Relaxed structures: Nb7Au

In Nb7Au, every Nb atom was replaced by Ti, Zr or Mo. Each began in the structure of Nb7Au, and the atoms and the lattice relaxed within its symmetry.

Nb7Au (P4/mmm), relaxed in AM05 (VASP):
{"group": "P4/mmm", "cell": {"a": 6.474, "c": 3.354}, "sites": [["Au", "1c", 0.5, 0.5, 0], ["Nb", "1a", 0, 0, 0], ["Nb", "2f", 0, 0.5, 0], ["Nb", "4k", 0.2449, 0.2449, 0.5]]}

Nb7Au (P4/mmm), relaxed in mBEEF (VASP):
{"group": "P4/mmm", "cell": {"a": 6.456, "c": 3.348}, "sites": [["Au", "1c", 0.5, 0.5, 0], ["Nb", "1a", 0, 0, 0], ["Nb", "2f", 0, 0.5, 0], ["Nb", "4k", 0.2444, 0.2444, 0.5]]}

Ti7Au (P4/mmm), relaxed in PBEsol (our DFT code):
{"group": "P4/mmm", "cell": {"a": 5.791, "c": 3.947}, "sites": [["Au", "1c", 0.5, 0.5, 0], ["Ti", "1a", 0, 0, 0], ["Ti", "2f", 0, 0.5, 0], ["Ti", "4k", 0.2448, 0.2448, 0.5]]}

Ti7Au (P4/mmm), relaxed in mBEEF (VASP):
{"group": "P4/mmm", "cell": {"a": 5.763, "c": 4.074}, "sites": [["Au", "1c", 0.5, 0.5, 0], ["Ti", "1a", 0, 0, 0], ["Ti", "2f", 0, 0.5, 0], ["Ti", "4k", 0.2417, 0.2417, 0.5]]}

Zr7Au (P4/mmm), relaxed in PBEsol (our DFT code):
{"group": "P4/mmm", "cell": {"a": 6.797, "c": 3.64}, "sites": [["Au", "1c", 0.5, 0.5, 0], ["Zr", "1a", 0, 0, 0], ["Zr", "2f", 0, 0.5, 0], ["Zr", "4k", 0.2584, 0.2584, 0.5]]}

Zr7Au (P4/mmm), relaxed in AM05 (VASP):
{"group": "P4/mmm", "cell": {"a": 6.803, "c": 3.637}, "sites": [["Au", "1c", 0.5, 0.5, 0], ["Zr", "1a", 0, 0, 0], ["Zr", "2f", 0, 0.5, 0], ["Zr", "4k", 0.2588, 0.2588, 0.5]]}

Zr7Au (P4/mmm), relaxed in mBEEF (VASP):
{"group": "P4/mmm", "cell": {"a": 6.838, "c": 3.676}, "sites": [["Au", "1c", 0.5, 0.5, 0], ["Zr", "1a", 0, 0, 0], ["Zr", "2f", 0, 0.5, 0], ["Zr", "4k", 0.2602, 0.2602, 0.5]]}

Mo7Au (P4/mmm), relaxed in r2SCAN (our DFT code):
{"group": "P4/mmm", "cell": {"a": 6.284, "c": 3.216}, "sites": [["Au", "1c", 0.5, 0.5, 0], ["Mo", "1a", 0, 0, 0], ["Mo", "2f", 0, 0.5, 0], ["Mo", "4k", 0.2412, 0.2412, 0.5]]}

Mo7Au (P4/mmm), relaxed in PBEsol (our DFT code):
{"group": "P4/mmm", "cell": {"a": 6.242, "c": 3.196}, "sites": [["Au", "1c", 0.5, 0.5, 0], ["Mo", "1a", 0, 0, 0], ["Mo", "2f", 0, 0.5, 0], ["Mo", "4k", 0.2413, 0.2413, 0.5]]}

Mo7Au (P4/mmm), relaxed in mBEEF (VASP):
{"group": "P4/mmm", "cell": {"a": 6.236, "c": 3.199}, "sites": [["Au", "1c", 0.5, 0.5, 0], ["Mo", "1a", 0, 0, 0], ["Mo", "2f", 0, 0.5, 0], ["Mo", "4k", 0.2416, 0.2416, 0.5]]}

Zr7Au (P4/mmm), held on the lattice of Nb7Au, relaxed in r2SCAN (our DFT code):
{"group": "P4/mmm", "cell": {"a": 6.522, "c": 3.368}, "sites": [["Au", "1c", 0.5, 0.5, 0], ["Zr", "1a", 0, 0, 0], ["Zr", "2f", 0, 0.5, 0], ["Zr", "4k", 0.2545, 0.2545, 0.5]]}

Zr7Au (P4/mmm), held on the lattice of Nb7Au, relaxed in PBEsol (our DFT code):
{"group": "P4/mmm", "cell": {"a": 6.46, "c": 3.345}, "sites": [["Au", "1c", 0.5, 0.5, 0], ["Zr", "1a", 0, 0, 0], ["Zr", "2f", 0, 0.5, 0], ["Zr", "4k", 0.2535, 0.2535, 0.5]]}

Zr7Au (P4/mmm), held on the lattice of Nb7Au, relaxed in mBEEF (VASP):
{"group": "P4/mmm", "cell": {"a": 6.456, "c": 3.348}, "sites": [["Au", "1c", 0.5, 0.5, 0], ["Zr", "1a", 0, 0, 0], ["Zr", "2f", 0, 0.5, 0], ["Zr", "4k", 0.2541, 0.2541, 0.5]]}
